Relaxed structures from a DFT study of interstitial H in amorphous InGaZnO4

They can include metastable forms and reference structures, such as a clean host or a free molecule. Learned potentials proposed many of the starting structures, and made any amorphous part.

A periodic cell (24 Ga, 1 H, 24 In, 96 O and 24 Zn atoms, charge +1), relaxed in r2SCAN:
169
Lattice="12.9591 0 0 0 12.9591 0 0 0 12.9591" pbc="T T T"
O 10.427 0.682 0.228
O 3.384 5.766 0.233
Zn 1.169 10.224 0.155
O 7.526 0.624 0.253
In 5.431 6.041 0.324
Zn 11.268 9.866 0.467
In 10.353 2.694 0.569
Zn 8.771 8.226 0.747
In 12.048 6.978 0.897
O 0.43 0.952 1.143
O 7.658 6.709 1.102
O 2.761 9.73 1.107
O 9.54 4.469 1.228
Zn 11.768 12.775 1.217
O 12.641 11.011 1.26
In 2.609 4.316 1.543
O 10.482 8.381 1.492
In 4.366 11.041 1.503
O 3.482 12.914 1.539
O 6.063 9.583 1.617
O 8.882 11.569 1.689
O 6.854 2.57 1.794
O 4.114 2.946 1.943
Zn 1.653 12.654 2.094
Ga 7.197 0.814 2.189
O 0.832 7.091 2.173
O 0.685 4.048 2.342
O 5.687 5.362 2.259
Ga 7.341 10.799 2.258
O 6.152 12.256 2.437
O 11.009 2.577 2.602
In 2.32 8.398 2.593
Ga 3.726 1.35 2.723
Ga 5.678 3.561 2.759
O 11.493 6.054 2.87
Ga 7.609 6.251 2.942
In 0.033 2.148 2.969
O 4.175 7.693 2.977
Ga 0.386 5.643 3.205
Ga 12.543 10.913 3.177
O 11.576 12.482 3.196
In 10.163 4.388 3.263
O 1.389 11.218 3.333
O 2.004 1.308 3.423
O 2.912 5.223 3.49
Zn 10.6 7.907 3.547
Zn 9.727 12.381 3.478
O 8.386 0.816 3.6
O 8.132 4.623 3.685
O 4.19 10.69 3.75
Ga 4.612 6.045 3.812
In 5.536 9.025 3.813
O 7.476 9.918 3.823
O 11.864 9.41 3.944
O 5.042 1.322 4.032
O 6.343 7.012 4.116
O 8.842 7.282 4.057
Zn 5.114 12.342 4.375
O 5.381 4.15 4.503
O 1.973 8.866 4.635
Ga 2.475 10.796 4.847
O 0.067 1.771 5.026
O 0.6 5.592 5.027
O 10.927 4.239 5.261
Zn 7.226 4.392 5.349
Ga 1.812 1.177 5.377
O 9.275 11.833 5.436
O 3.051 12.594 5.365
In 2.484 4.779 5.547
Ga 7.545 7.643 5.496
O 11.376 7.352 5.642
Zn 7.66 10.568 5.598
In 8.176 0.846 5.689
O 4.058 6.338 5.676
In 12.944 8.959 5.694
O 2.776 2.727 5.837
O 6.539 12.276 5.773
In 4.864 2.514 5.867
Ga 11.931 5.602 5.898
Zn 11.629 2.551 5.955
O 6.154 8.994 5.981
O 0.773 10.892 5.984
O 7.008 2.613 6.189
In 2.999 8.05 6.366
O 7.15 6.034 6.53
O 8.682 8.876 6.479
O 9.852 1.908 6.604
O 3.49 10.122 6.592
Ga 10.258 8.034 6.914
Ga 10.235 11.287 6.914
H 9.415 2.689 7.001
O 1.38 0.44 7.243
O 1.102 8.002 7.178
O 11.248 9.656 7.206
O 11.466 12.617 7.192
Ga 5.396 5.994 7.333
Ga 0.197 11.958 7.317
O 4.772 4.213 7.403
In 3.296 12.113 7.415
O 4.682 0.993 7.479
Ga 6.141 12.747 7.526
O 2.111 5.209 7.623
O 12.168 5.503 7.697
O 7.611 0.702 8.022
O 12.345 2.511 7.998
O 4.357 7.455 7.984
In 5.269 9.454 7.956
Zn 7.041 2.633 8.22
O 9.651 6.941 8.236
Zn 10.937 1.128 8.285
O 9.032 11.287 8.287
Zn 8.182 5.644 8.388
O 5.216 11.487 8.389
Zn 8.49 9.454 8.482
O 8.574 3.753 8.614
Ga 3.334 4.261 8.587
In 0.815 6.572 8.632
Zn 1.115 1.747 8.709
Ga 12.142 4.1 8.848
O 6.321 5.933 9.088
O 0.092 11.181 9.052
O 2.711 2.673 9.243
O 6.873 8.964 9.228
Zn 11.852 9.648 9.192
O 2.769 12.472 9.393
Zn 8.638 12.813 9.476
In 4.312 1.427 9.616
O 12.303 7.79 9.745
O 9.87 1.342 9.801
O 5.943 2.699 9.794
O 4.02 9.45 9.787
O 9.961 9.243 9.969
Ga 9.423 3.1 10.12
O 10.811 4.39 10.098
O 0.439 4.707 10.098
In 4.026 7.425 10.129
O 3.884 5.166 10.162
In 10.341 7.092 10.229
Ga 1.119 12.14 10.265
Zn 5.846 4.516 10.373
O 1.998 7.064 10.382
Zn 6.984 7.445 10.351
O 0.534 0.914 10.487
O 8.475 6.34 10.761
In 3.895 11.223 10.799
O 4.877 0.135 11.031
Ga 9.019 10.216 11.228
O 8.134 11.908 11.18
Zn 0.526 7.746 11.376
In 2.198 5.124 11.521
Ga 12.066 4.849 11.59
O 1.868 11.229 11.64
O 5.482 7.51 11.745
O 8.861 3.187 11.882
Zn 6.359 12.519 12.019
O 10.78 6.2 12.184
O 7.978 9.07 12.21
In 0.705 1.954 12.272
O 6.511 4.538 12.256
O 10.269 11.006 12.31
O 12.01 3.202 12.383
O 0.391 5.937 12.454
O 5.205 10.93 12.456
O 2.154 3.333 12.594
In 8.639 5.323 12.559
Zn 6.055 9.206 12.599
Zn 7.148 2.699 12.806
O 12.793 8.76 12.767
Ga 9.103 12.422 12.921

A periodic cell (24 Ga, 1 H, 24 In, 96 O and 24 Zn atoms, charge +1), relaxed in HSE06:
169
Lattice="12.9591 0 0 0 12.9591 0 0 0 12.9591" pbc="T T T"
O 3.398 5.748 0.223
Zn 1.177 10.215 0.152
O 7.51 0.627 0.257
O 10.41 0.687 0.254
In 5.437 6.025 0.309
Zn 11.291 9.867 0.461
In 10.378 2.695 0.561
Zn 8.775 8.218 0.743
In 12.065 6.983 0.884
O 7.676 6.696 1.108
O 2.744 9.733 1.147
O 0.424 0.966 1.153
O 9.545 4.449 1.216
Zn 11.768 12.78 1.231
O 12.655 11.012 1.263
In 2.623 4.322 1.54
O 10.498 8.371 1.471
In 4.344 11.04 1.512
O 6.031 9.602 1.622
O 3.473 12.908 1.556
O 8.843 11.575 1.691
O 6.846 2.573 1.806
O 4.109 2.943 1.937
Zn 1.645 12.666 2.119
Ga 7.196 0.819 2.192
O 5.677 5.371 2.248
O 0.837 7.092 2.172
O 0.713 4.055 2.34
Ga 7.303 10.814 2.258
O 6.135 12.277 2.438
O 11.041 2.601 2.587
In 2.317 8.39 2.613
Ga 3.722 1.353 2.725
Ga 5.664 3.574 2.745
O 11.5 6.05 2.848
Ga 7.621 6.268 2.947
In 0.053 2.172 2.97
O 4.164 7.705 3.014
In 10.176 4.39 3.246
Ga 0.384 5.643 3.195
Ga 12.538 10.906 3.176
O 11.548 12.451 3.191
O 2.006 1.318 3.428
O 1.369 11.241 3.365
O 2.931 5.213 3.49
Zn 10.605 7.91 3.533
Zn 9.704 12.359 3.484
O 8.379 0.814 3.606
O 8.164 4.653 3.688
Ga 4.615 6.05 3.816
In 5.525 9.033 3.824
O 7.446 9.932 3.817
O 4.184 10.694 3.759
O 5.018 1.326 4.044
O 11.877 9.403 3.952
O 6.344 7.016 4.109
O 8.835 7.316 4.051
Zn 5.113 12.347 4.373
O 5.391 4.149 4.492
O 1.965 8.871 4.639
Ga 2.467 10.795 4.855
O 0.073 1.775 5.015
O 0.605 5.578 5.011
O 10.947 4.246 5.241
Zn 7.227 4.389 5.332
Ga 1.815 1.183 5.384
O 3.036 12.59 5.383
In 2.488 4.786 5.543
Ga 7.538 7.649 5.494
O 9.267 11.83 5.451
Zn 7.659 10.568 5.591
In 8.17 0.846 5.684
O 4.046 6.344 5.677
O 11.382 7.35 5.652
In 12.945 8.961 5.701
O 2.783 2.739 5.825
O 6.545 12.287 5.764
In 4.864 2.521 5.862
Zn 11.633 2.556 5.944
Ga 11.945 5.604 5.892
O 6.155 8.994 5.979
O 0.777 10.874 6.019
O 7.004 2.606 6.181
In 2.998 8.053 6.364
O 7.145 6.037 6.522
O 8.681 8.864 6.485
O 9.849 1.906 6.59
O 3.484 10.107 6.594
Ga 10.257 8.028 6.912
Ga 10.229 11.286 6.925
H 9.417 2.68 6.992
O 1.373 0.438 7.247
O 1.105 7.979 7.16
O 11.235 9.651 7.212
O 11.462 12.605 7.204
Ga 5.401 5.996 7.341
Ga 0.194 11.958 7.329
O 4.767 4.225 7.396
In 3.294 12.098 7.413
O 4.682 0.993 7.473
Ga 6.134 12.75 7.509
O 2.107 5.202 7.618
O 12.18 5.497 7.689
O 7.606 0.688 8.016
O 12.348 2.515 8.005
O 4.361 7.454 7.986
In 5.272 9.446 7.959
Zn 7.055 2.62 8.218
O 9.654 6.949 8.249
Zn 10.938 1.139 8.273
O 9.036 11.277 8.3
O 5.211 11.476 8.342
Zn 8.189 5.64 8.367
Zn 8.495 9.444 8.491
O 8.575 3.752 8.621
Ga 3.333 4.261 8.581
In 0.817 6.568 8.622
Zn 1.121 1.739 8.721
Ga 12.147 4.104 8.846
O 6.336 5.929 9.087
O 0.079 11.189 9.065
O 2.729 2.665 9.232
O 6.871 8.951 9.217
Zn 11.839 9.65 9.194
O 2.764 12.441 9.379
Zn 8.637 12.807 9.479
In 4.322 1.426 9.598
O 12.295 7.784 9.736
O 9.863 1.342 9.786
O 5.933 2.699 9.777
O 4.042 9.447 9.796
O 9.956 9.244 9.999
Ga 9.43 3.096 10.12
O 10.822 4.372 10.096
O 0.44 4.714 10.094
In 4.018 7.43 10.126
O 3.878 5.17 10.155
In 10.338 7.103 10.238
Ga 1.124 12.132 10.267
Zn 5.842 4.509 10.367
O 2.001 7.06 10.366
Zn 6.978 7.439 10.354
O 0.569 0.91 10.516
O 8.486 6.373 10.805
In 3.888 11.217 10.796
O 4.888 0.112 10.98
O 8.138 11.911 11.197
Ga 9.018 10.222 11.253
Zn 0.513 7.726 11.358
In 2.204 5.125 11.519
Ga 12.075 4.846 11.582
O 1.877 11.213 11.63
O 5.468 7.505 11.747
O 8.868 3.19 11.879
Zn 6.346 12.515 12.019
O 10.804 6.197 12.171
O 7.966 9.097 12.237
In 0.715 1.958 12.287
O 6.521 4.539 12.252
O 10.261 11.01 12.335
O 12.023 3.2 12.377
O 0.4 5.935 12.447
O 5.175 10.937 12.464
O 2.148 3.343 12.592
In 8.647 5.313 12.563
Zn 6.039 9.214 12.603
Zn 7.162 2.701 12.82
O 12.806 8.754 12.756
Ga 9.092 12.429 12.934

A periodic cell (24 Ga, 24 In, 96 O and 24 Zn atoms), relaxed in r2SCAN:
168
Lattice="12.9591 0 0 0 12.9591 0 0 0 12.9591" pbc="T T T"
O 3.41 5.779 0.238
Zn 1.194 10.241 0.172
O 7.547 0.635 0.263
O 10.446 0.696 0.255
In 5.458 6.041 0.323
Zn 11.29 9.885 0.475
In 10.383 2.713 0.591
Zn 8.789 8.241 0.751
In 12.073 6.997 0.901
O 7.676 6.725 1.114
O 2.787 9.75 1.124
O 0.447 0.973 1.164
O 9.571 4.5 1.246
Zn 11.785 12.795 1.247
O 12.662 11.027 1.272
O 10.5 8.401 1.493
In 4.387 11.066 1.516
O 3.495 12.935 1.548
In 2.635 4.34 1.553
O 6.072 9.592 1.635
O 8.904 11.554 1.685
O 6.869 2.582 1.806
O 4.136 2.965 1.955
Zn 1.669 12.674 2.118
Ga 7.217 0.824 2.195
O 0.867 7.114 2.172
O 0.706 4.09 2.34
O 5.707 5.376 2.265
Ga 7.358 10.807 2.266
O 6.166 12.265 2.435
O 11.037 2.606 2.618
In 2.34 8.428 2.614
Ga 3.744 1.368 2.737
Ga 5.701 3.575 2.779
O 11.523 6.093 2.863
In 0.069 2.193 2.973
Ga 7.619 6.261 2.953
O 4.187 7.707 3.005
Ga 0.411 5.679 3.219
Ga 12.562 10.921 3.191
O 11.592 12.487 3.216
In 10.178 4.43 3.266
O 1.409 11.228 3.343
O 2.023 1.326 3.434
O 2.933 5.233 3.502
Zn 9.742 12.364 3.514
O 8.402 0.799 3.592
Zn 10.62 7.917 3.556
O 8.138 4.634 3.699
Ga 4.632 6.053 3.829
In 5.548 9.043 3.833
O 7.484 9.927 3.832
O 4.21 10.715 3.767
O 5.064 1.342 4.036
O 11.89 9.413 3.95
O 6.36 7.027 4.131
O 8.86 7.289 4.06
Zn 5.154 12.364 4.389
O 5.4 4.176 4.515
O 1.981 8.887 4.651
Ga 2.488 10.82 4.868
O 0.105 1.867 5.031
O 0.637 5.644 5.039
O 10.973 4.281 5.21
Ga 1.817 1.204 5.401
Zn 7.265 4.386 5.382
O 9.316 11.762 5.421
O 3.06 12.619 5.368
Ga 7.562 7.651 5.508
In 2.501 4.793 5.564
Zn 7.69 10.586 5.605
In 8.251 0.906 5.702
O 4.067 6.358 5.684
O 11.394 7.357 5.651
In 12.949 8.978 5.719
Zn 11.478 2.467 5.791
O 2.803 2.745 5.843
O 6.588 12.313 5.774
In 4.884 2.529 5.886
Ga 11.966 5.604 5.911
O 6.174 9.012 5.993
O 0.781 10.911 5.996
O 6.991 2.628 6.214
In 3.001 8.072 6.376
O 9.886 1.808 6.482
O 8.699 8.86 6.489
O 7.155 6.049 6.553
O 3.498 10.145 6.595
Ga 10.279 8.03 6.927
Ga 10.259 11.302 6.927
O 1.111 8.019 7.199
O 11.264 9.647 7.229
O 1.403 0.45 7.258
Ga 5.391 6.018 7.337
O 11.488 12.584 7.294
O 4.769 4.245 7.411
Ga 0.218 11.967 7.354
In 3.316 12.139 7.419
O 4.691 0.993 7.479
Ga 6.172 12.767 7.526
O 2.124 5.223 7.637
O 12.176 5.527 7.713
O 12.355 2.514 8.038
O 4.357 7.487 7.976
In 5.292 9.472 7.965
O 7.62 0.713 8.072
Zn 10.78 1.261 8.112
Zn 7.117 2.633 8.231
O 9.66 6.959 8.261
O 9.027 11.294 8.282
Zn 8.159 5.713 8.426
O 5.239 11.501 8.38
Zn 8.518 9.459 8.486
Ga 3.339 4.258 8.603
In 0.829 6.58 8.649
Zn 1.077 1.763 8.728
O 8.43 3.872 8.846
Ga 12.147 4.101 8.846
O 6.282 6.017 9.123
O 0.169 11.145 9.076
O 2.706 2.668 9.242
O 6.898 8.997 9.241
Zn 11.878 9.658 9.204
O 2.803 12.47 9.406
Zn 8.692 12.831 9.484
In 4.314 1.427 9.617
O 9.89 1.381 9.789
O 5.925 2.704 9.78
O 12.325 7.8 9.768
O 4.064 9.447 9.807
O 9.986 9.256 9.983
O 10.827 4.423 10.112
O 0.454 4.728 10.102
In 4.07 7.412 10.124
Ga 9.442 3.118 10.161
O 3.896 5.163 10.175
In 10.367 7.097 10.245
Zn 5.9 4.516 10.343
Ga 1.157 12.138 10.286
O 2.031 7.083 10.39
Zn 7.005 7.506 10.397
O 0.583 0.907 10.528
O 8.49 6.408 10.813
In 3.931 11.225 10.807
O 4.897 0.142 11.04
Ga 9.043 10.233 11.235
O 8.165 11.927 11.193
Zn 0.563 7.766 11.386
In 2.218 5.136 11.527
Ga 12.091 4.864 11.592
O 1.913 11.232 11.662
O 5.495 7.53 11.772
O 8.9 3.194 11.937
Zn 6.387 12.535 12.015
O 10.808 6.212 12.199
O 7.991 9.103 12.227
In 0.729 1.965 12.288
O 6.542 4.545 12.251
O 10.301 11.023 12.31
O 12.036 3.219 12.397
O 0.417 5.955 12.46
O 5.233 10.948 12.474
O 2.174 3.35 12.611
In 8.662 5.336 12.573
Zn 6.065 9.22 12.626
Zn 7.171 2.71 12.82
O 12.821 8.779 12.775
Ga 9.128 12.432 12.933

A periodic cell (24 Ga, 24 In, 96 O and 24 Zn atoms), relaxed in r2SCAN:
168
Lattice="12.9591 0 0 0 12.9591 0 0 0 12.9591" pbc="T T T"
Ga 9.049 12.206 0.005
O 7.546 0.42 0.191
Zn 12.039 12.596 0.188
O 3.312 5.795 0.321
Zn 1.147 10.102 0.276
In 5.342 6.248 0.415
In 10.224 2.645 0.531
O 10.312 0.503 0.617
Zn 11.227 9.805 0.577
Zn 8.674 8.584 0.913
In 11.989 6.92 0.984
O 0.383 0.885 1.114
O 9.662 4.505 1.24
O 7.7 6.899 1.218
O 2.732 9.626 1.203
O 8.712 10.855 1.296
O 12.572 11.05 1.279
O 6.627 2.579 1.536
In 2.5 4.329 1.603
O 10.46 8.331 1.573
In 4.284 10.995 1.582
O 3.393 12.874 1.613
O 5.966 9.539 1.698
Ga 6.999 0.833 1.911
O 3.943 2.909 2.026
Zn 1.544 12.579 2.119
O 5.538 5.374 2.263
O 0.781 6.998 2.273
Ga 7.235 10.791 2.323
O 0.58 3.91 2.401
O 6.099 12.262 2.424
Zn 10.251 0.444 2.746
O 10.857 2.433 2.652
Ga 5.563 3.568 2.672
In 2.223 8.356 2.718
Ga 3.617 1.303 2.814
In 12.885 1.951 3.047
O 11.456 5.993 2.957
Ga 7.647 6.358 2.994
O 8.421 0.822 3.086
O 4.085 7.676 3.132
In 10.121 4.362 3.283
Ga 0.342 5.525 3.287
Ga 12.453 11.042 3.257
O 1.348 11.124 3.355
O 11.867 12.773 3.401
O 1.89 1.218 3.521
O 8.085 4.654 3.612
O 2.802 5.196 3.57
Zn 10.617 7.877 3.632
O 4.154 10.68 3.818
Ga 4.547 5.998 3.871
O 7.356 10.002 3.943
O 5.011 1.302 4.038
In 5.462 9.007 3.956
O 11.802 9.475 3.984
O 6.311 6.966 4.139
O 8.806 7.353 4.16
O 5.344 4.104 4.472
Zn 5.028 12.328 4.492
O 1.891 8.847 4.734
Ga 2.397 10.791 4.932
In 8.077 0.811 5.086
O 0.485 5.386 5.102
O 12.937 1.912 5.196
O 10.733 4.079 5.322
Zn 7.175 4.422 5.281
Zn 8.491 10.462 5.34
O 9.466 12.05 5.325
O 3.054 12.576 5.399
Ga 1.734 1.162 5.453
In 2.395 4.716 5.644
O 11.322 7.183 5.636
Ga 7.456 7.61 5.585
O 6.606 12.426 5.735
O 4.005 6.241 5.756
In 12.856 8.938 5.779
Zn 11.233 2.251 5.878
In 4.883 2.504 5.901
O 7.095 2.531 5.946
O 2.77 2.676 5.903
Ga 11.814 5.413 5.973
O 0.639 10.922 6.003
O 5.952 8.716 6.057
In 2.983 8.036 6.414
O 8.668 8.874 6.492
O 9.592 1.45 6.57
O 7.117 5.965 6.556
O 3.375 10.131 6.636
Ga 10.249 7.962 6.932
Ga 9.951 12.548 7.016
O 1.387 0.356 7.219
O 1.075 7.856 7.186
O 11.349 9.393 7.267
Ga 5.357 6.004 7.371
Ga 0.128 11.899 7.42
O 4.701 1.007 7.458
O 4.873 4.169 7.517
In 3.309 12.133 7.49
Ga 6.249 12.787 7.49
Zn 8.09 2.415 7.638
O 12.238 5.19 7.733
O 2.125 5.073 7.75
O 11.548 12.801 7.809
O 4.293 7.454 8.034
In 5.305 9.448 7.966
O 8.752 11.714 8.138
O 9.687 6.773 8.18
O 5.228 11.5 8.239
Zn 8.107 5.675 8.445
Zn 8.554 9.79 8.359
O 7.118 0.974 8.634
Zn 1.704 1.587 8.679
Ga 3.432 4.243 8.706
In 0.794 6.478 8.678
O 8.441 3.806 8.819
O 12.836 2.205 8.907
Ga 12.31 3.91 9.02
O 6.287 6.092 9.132
Zn 11.867 9.505 9.124
O 0.124 11.007 9.108
O 7.001 9.075 9.151
O 3.127 2.577 9.388
In 5.034 1.617 9.547
O 2.511 12.535 9.481
Zn 11.627 0.85 9.574
Zn 8.485 0.013 9.669
O 12.282 7.672 9.81
O 9.94 9.268 9.827
O 4.06 9.515 9.773
O 9.843 1.378 9.953
O 10.865 4.334 10.138
Ga 9.389 3.158 10.239
O 0.478 4.78 10.23
O 3.91 5.237 10.241
In 10.316 7.023 10.175
In 4.007 7.486 10.162
O 1.98 7.107 10.444
Zn 7.069 7.648 10.422
Ga 1.008 11.92 10.424
Zn 5.952 4.733 10.463
O 5.002 0.029 10.8
O 6.064 2.858 10.763
O 8.463 6.36 10.76
In 3.85 11.266 10.803
O 12.855 0.291 11.211
Ga 9.106 10.151 11.193
O 8.179 11.793 11.197
Zn 0.468 7.69 11.447
In 2.207 5.178 11.575
Ga 12.032 4.837 11.672
O 1.899 11.061 11.737
O 5.442 7.644 11.773
O 8.8 3.25 11.986
Zn 6.344 12.443 11.974
O 7.984 9.001 12.095
O 10.763 6.204 12.199
O 10.443 11.004 12.224
In 0.709 1.983 12.344
O 11.934 3.12 12.388
O 6.575 4.924 12.378
Zn 6.82 2.91 12.528
O 5.117 10.963 12.52
O 2.134 3.351 12.607
O 0.356 5.879 12.587
Zn 6.079 9.301 12.646
In 8.637 5.488 12.684
O 12.761 8.703 12.857

A periodic cell (24 Ga, 1 H, 24 In, 96 O and 24 Zn atoms, charge +1), relaxed in r2SCAN:
169
Lattice="12.9591 0 0 0 12.9591 0 0 0 12.9591" pbc="T T T"
O 7.567 0.439 0.162
O 10.44 0.633 0.195
Zn 1.156 10.176 0.211
O 3.307 5.824 0.282
In 5.345 6.207 0.368
Zn 11.26 9.833 0.478
In 10.262 2.662 0.553
Zn 8.748 8.32 0.778
In 12.002 6.932 0.908
O 9.695 4.571 1.144
O 0.401 0.963 1.249
O 7.645 6.808 1.152
O 2.745 9.717 1.168
Zn 11.782 12.759 1.214
O 12.619 10.98 1.289
O 6.713 2.564 1.537
O 10.473 8.357 1.513
In 4.325 11.074 1.521
In 2.551 4.348 1.582
O 6.014 9.585 1.609
O 8.931 11.325 1.592
O 3.437 12.951 1.6
Ga 7.132 0.825 1.944
O 4.043 2.984 2.003
O 5.604 5.401 2.25
O 0.775 7.05 2.211
Ga 7.302 10.799 2.226
Zn 1.628 12.677 2.196
O 0.619 3.988 2.358
O 6.138 12.268 2.392
O 10.932 2.595 2.606
In 2.285 8.341 2.607
Ga 5.687 3.588 2.674
Ga 3.674 1.392 2.79
O 11.453 6.043 2.932
Ga 7.566 6.308 2.946
O 4.148 7.674 3.006
In 12.873 2.128 3.131
O 8.478 0.776 3.194
In 10.077 4.423 3.182
Ga 0.342 5.588 3.232
Ga 12.539 10.906 3.207
O 11.603 12.508 3.207
Zn 9.733 12.207 3.262
O 1.376 11.22 3.394
O 1.94 1.341 3.499
O 8.02 4.597 3.542
O 2.797 5.261 3.537
Zn 10.579 7.893 3.568
Ga 4.562 6.011 3.84
In 5.505 9.029 3.818
O 7.436 9.942 3.809
O 4.202 10.721 3.774
O 5.031 1.335 4.043
O 11.829 9.413 3.971
O 6.306 7.01 4.141
O 8.819 7.259 4.098
Zn 5.146 12.371 4.369
O 5.355 4.151 4.455
O 1.944 8.842 4.638
Ga 2.487 10.787 4.896
O 0.442 5.362 5.051
In 8.314 0.931 5.22
O 0.02 1.792 5.206
O 9.359 11.835 5.245
Zn 7.199 4.436 5.28
O 10.511 4.402 5.31
Ga 1.808 1.178 5.429
O 3.067 12.6 5.386
Ga 7.504 7.651 5.516
In 2.398 4.734 5.584
Zn 7.717 10.623 5.554
O 4.013 6.269 5.706
O 11.367 7.319 5.678
In 12.925 8.938 5.706
O 6.711 12.425 5.698
H 10.233 3.545 5.752
In 4.913 2.542 5.886
O 2.8 2.713 5.89
O 7.084 2.568 5.96
Ga 11.818 5.538 5.956
O 6.128 8.992 5.963
O 0.778 10.85 6.036
O 9.736 2.026 6.325
In 2.98 8.034 6.359
Zn 11.597 1.541 6.496
O 7.119 6.018 6.529
O 8.646 8.904 6.461
O 3.452 10.103 6.575
Ga 10.256 11.395 6.807
Ga 10.219 8.067 6.895
O 1.07 7.894 7.145
O 11.204 9.698 7.168
O 11.513 12.658 7.181
O 1.404 0.403 7.255
Ga 5.364 5.982 7.345
Ga 0.213 11.921 7.363
In 3.376 12.141 7.431
O 4.747 1.042 7.462
O 4.827 4.179 7.493
Ga 6.282 12.85 7.453
Zn 8.223 2.469 7.6
O 2.085 5.114 7.673
O 12.166 5.348 7.712
In 5.269 9.458 7.919
O 4.325 7.462 7.959
O 8.915 11.435 8.064
O 5.307 11.505 8.15
O 9.677 6.882 8.165
O 12.475 2.269 8.365
Zn 8.117 5.725 8.415
Zn 8.436 9.606 8.412
O 7.351 0.92 8.471
Ga 3.355 4.237 8.64
In 0.786 6.508 8.643
Zn 1.433 1.689 8.703
O 8.355 3.859 8.845
Ga 12.179 3.981 8.89
O 6.264 6.05 9.11
Zn 11.787 9.619 9.149
O 12.907 11.199 9.108
O 6.88 9.019 9.21
O 2.969 2.579 9.322
O 2.645 12.328 9.367
Zn 8.673 12.853 9.438
In 4.859 1.604 9.549
O 12.28 7.777 9.717
O 4.02 9.476 9.726
Zn 11.672 1.167 9.869
O 9.862 1.407 9.855
O 9.907 9.245 9.85
O 10.805 4.35 10.091
O 0.442 4.693 10.126
In 4.002 7.45 10.099
Ga 9.326 3.163 10.217
O 3.871 5.204 10.181
In 10.326 7.061 10.166
Ga 1.086 12.008 10.309
Zn 5.923 4.645 10.388
O 1.966 7.076 10.384
Zn 6.983 7.553 10.409
O 5.01 0.001 10.741
O 0.408 0.786 10.657
O 6.007 2.779 10.72
O 8.46 6.396 10.744
In 3.867 11.221 10.775
O 8.2 11.85 11.088
Ga 9.03 10.167 11.179
Zn 0.475 7.72 11.376
In 2.195 5.149 11.543
Ga 12.03 4.819 11.597
O 5.412 7.62 11.739
O 1.865 11.181 11.701
Zn 6.399 12.476 11.881
O 8.778 3.227 11.965
O 10.78 6.22 12.129
O 7.953 9.076 12.188
O 10.33 10.945 12.228
O 11.935 3.095 12.278
O 6.528 4.855 12.306
In 0.718 1.976 12.435
Zn 6.804 2.821 12.493
O 0.356 5.881 12.488
O 5.141 10.989 12.468
O 2.152 3.358 12.626
In 8.591 5.401 12.589
Zn 6.022 9.284 12.591
O 12.79 8.718 12.796
Ga 9.137 12.332 12.871
